Relaxed surfaces of CoNiP (P-62m)

Miller indices refer to the conventional cell with roughly a = 5.8 Å, c = 3.3 Å. A slab's termination, or an adsorbate's site, needn't be the most stable one. Unless it was free, the lattice is the bulk crystal's, which may come from another functional.

A (11-21) slab (12 Co, 12 Ni and 12 P atoms), relaxed in r2SCAN with the first 18 atoms held:
36
Lattice="6.6341 0 0 -0.832 6.5817 0 0 0 21.6193" pbc="T T F"
P 0.783 0.888 5.807
Co 5.157 5.85 5.883
Co 2.885 1.378 6.314
Co 1.005 3.035 6.314
Ni 3.475 3.942 6.299
Ni 5.429 1.584 6.719
P 5.743 3.965 6.686
Ni 0.89 5.585 6.719
P 3.213 6.195 6.686
P 2.485 2.819 7.931
Co 1.005 1.14 7.983
Co 4.617 3.267 8.448
Co 2.662 4.99 8.448
Ni 5.125 5.814 8.387
Ni 3.468 0.961 8.789
Ni 0.519 3.561 8.789
P 5.802 1.565 9.017
P 0.825 5.953 9.017
Co 2.674 3.033 10.144
P 4.161 4.72 10.099
Ni 0.987 1.119 10.543
Co 5.17 0.298 10.63
Co -0.352 5.167 10.63
Ni 5.145 2.865 10.937
Ni 2.198 5.464 10.937
P 3.307 1.281 11.191
P 0.856 3.441 11.191
Co 4.329 4.911 12.384
P 5.794 6.572 12.392
Co 2.098 0.454 12.73
Co 0.187 2.139 12.73
Ni 2.635 2.989 12.768
Ni 4.595 0.873 13.01
Ni 0.29 4.668 13.01
P 4.979 3.061 13.262
P 2.412 5.323 13.262

A (11-21) slab with N added as an adsorbate (12 Co, 1 N, 12 Ni and 12 P atoms), relaxed in r2SCAN with the first 18 atoms held:
37
Lattice="6.6341 0 0 -0.832 6.5817 0 0 0 21.6193" pbc="T T F"
P 0.783 0.888 5.807
Co 5.157 5.85 5.883
Co 2.885 1.378 6.314
Co 1.005 3.035 6.314
Ni 3.475 3.942 6.299
Ni 5.429 1.584 6.719
P 5.743 3.965 6.686
Ni 0.89 5.585 6.719
P 3.213 6.195 6.686
P 2.485 2.819 7.931
Co 1.005 1.14 7.983
Co 4.617 3.267 8.448
Co 2.662 4.99 8.448
Ni 5.125 5.814 8.387
Ni 3.468 0.961 8.789
Ni 0.519 3.561 8.789
P 5.802 1.565 9.017
P 0.825 5.953 9.017
P 4.151 4.709 10.099
Co 2.672 3.031 10.175
Co 5.169 0.277 10.601
Ni 0.99 1.122 10.583
Co -0.374 5.163 10.601
Ni 5.152 2.863 10.982
Ni 2.194 5.47 10.982
P 3.31 1.237 11.152
P 0.811 3.439 11.152
P 5.791 6.569 12.321
Co 4.342 4.925 12.39
Co 2.11 0.548 12.862
Co 0.279 2.162 12.862
Ni 4.662 0.933 12.955
Ni 2.67 3.03 12.962
Ni 0.342 4.742 12.955
P 5.03 3.118 13.324
P 2.463 5.382 13.324
N 1.658 1.881 13.891

A (11-21) slab with N added as an adsorbate (12 Co, 1 N, 12 Ni and 12 P atoms), relaxed in r2SCAN with the first 18 atoms held:
37
Lattice="6.6341 0 0 -0.832 6.5817 0 0 0 21.6193" pbc="T T F"
P 4.974 3.056 5.847
P 2.408 5.318 5.847
Ni 4.597 0.865 6.109
Ni 0.281 4.669 6.109
Co 2.097 0.453 6.381
Co 0.186 2.137 6.381
Ni 2.63 2.984 6.352
Co 4.324 4.905 6.735
P 5.79 6.568 6.736
P 3.313 1.25 7.931
P 0.825 3.444 7.931
Ni 5.125 2.841 8.159
Ni 2.175 5.441 8.159
Co 5.15 0.288 8.5
Co -0.361 5.146 8.5
Ni 0.98 1.111 8.561
Co 2.662 3.019 8.965
P 4.142 4.698 9.017
P 5.796 1.558 10.096
P 0.819 5.946 10.096
Ni 3.505 0.947 10.401
Ni 0.5 3.596 10.4
Co 4.63 3.273 10.683
Co 2.666 5.004 10.684
Ni 5.132 5.82 10.728
Co 1.017 1.155 11.114
P 2.478 2.811 11.132
Ni 5.429 1.541 12.383
Ni 0.848 5.581 12.383
P 5.765 3.95 12.451
P 3.194 6.215 12.452
Co 1.085 2.986 12.949
Ni 3.456 3.919 12.872
Co 2.824 1.451 12.95
P 0.684 0.777 13.266
Co 5.104 5.79 13.274
N 2.536 2.878 13.963

A (11-21) slab with O added as an adsorbate (12 Co, 12 Ni, 1 O and 12 P atoms), relaxed in r2SCAN with the first 18 atoms held:
37
Lattice="6.6341 0 0 -0.832 6.5817 0 0 0 21.6193" pbc="T T F"
P 0.783 0.888 5.807
Co 5.157 5.85 5.883
Co 2.885 1.378 6.314
Co 1.005 3.035 6.314
Ni 3.475 3.942 6.299
Ni 5.429 1.584 6.719
P 5.743 3.965 6.686
Ni 0.89 5.585 6.719
P 3.213 6.195 6.686
P 2.485 2.819 7.931
Co 1.005 1.14 7.983
Co 4.617 3.267 8.448
Co 2.662 4.99 8.448
Ni 5.125 5.814 8.387
Ni 3.468 0.961 8.789
Ni 0.519 3.561 8.789
P 5.802 1.565 9.017
P 0.825 5.953 9.017
P 4.153 4.711 10.095
Co 2.674 3.033 10.185
Co 5.169 0.278 10.598
Ni 0.988 1.121 10.577
Co -0.373 5.163 10.598
Ni 5.164 2.854 10.99
Ni 2.184 5.481 10.99
P 3.311 1.235 11.144
P 0.81 3.44 11.144
P 5.795 6.573 12.325
Co 4.342 4.925 12.383
Co 2.129 0.535 12.841
Co 0.264 2.179 12.841
Ni 4.656 0.929 12.947
Ni 0.338 4.736 12.947
Ni 2.721 3.086 13.054
P 5.038 3.12 13.311
P 2.464 5.39 13.311
O 1.659 1.882 13.954

A (11-21) slab with O added as an adsorbate (12 Co, 12 Ni, 1 O and 12 P atoms), relaxed in r2SCAN with the first 18 atoms held:
37
Lattice="6.6341 0 0 -0.832 6.5817 0 0 0 21.6193" pbc="T T F"
P 4.974 3.056 5.847
P 2.408 5.318 5.847
Ni 4.597 0.865 6.109
Ni 0.281 4.669 6.109
Co 2.097 0.453 6.381
Co 0.186 2.137 6.381
Ni 2.63 2.984 6.352
Co 4.324 4.905 6.735
P 5.79 6.568 6.736
P 3.313 1.25 7.931
P 0.825 3.444 7.931
Ni 5.125 2.841 8.159
Ni 2.175 5.441 8.159
Co 5.15 0.288 8.5
Co -0.361 5.146 8.5
Ni 0.98 1.111 8.561
Co 2.662 3.019 8.965
P 4.142 4.698 9.017
P 5.798 1.561 10.092
P 0.822 5.949 10.092
Ni 3.508 0.95 10.412
Ni 0.502 3.604 10.415
Co 4.631 3.275 10.678
Co 2.669 5.006 10.679
Ni 5.138 5.822 10.73
Co 1.021 1.16 11.107
P 2.48 2.814 11.143
Ni 5.431 1.532 12.37
P 5.764 3.942 12.438
Ni 0.839 5.583 12.37
P 3.186 6.211 12.441
Ni 3.451 3.905 12.847
Co 2.834 1.442 12.94
Co 1.076 2.997 12.938
P 0.692 0.787 13.266
Co 5.103 5.791 13.27
O 2.543 2.886 14.076
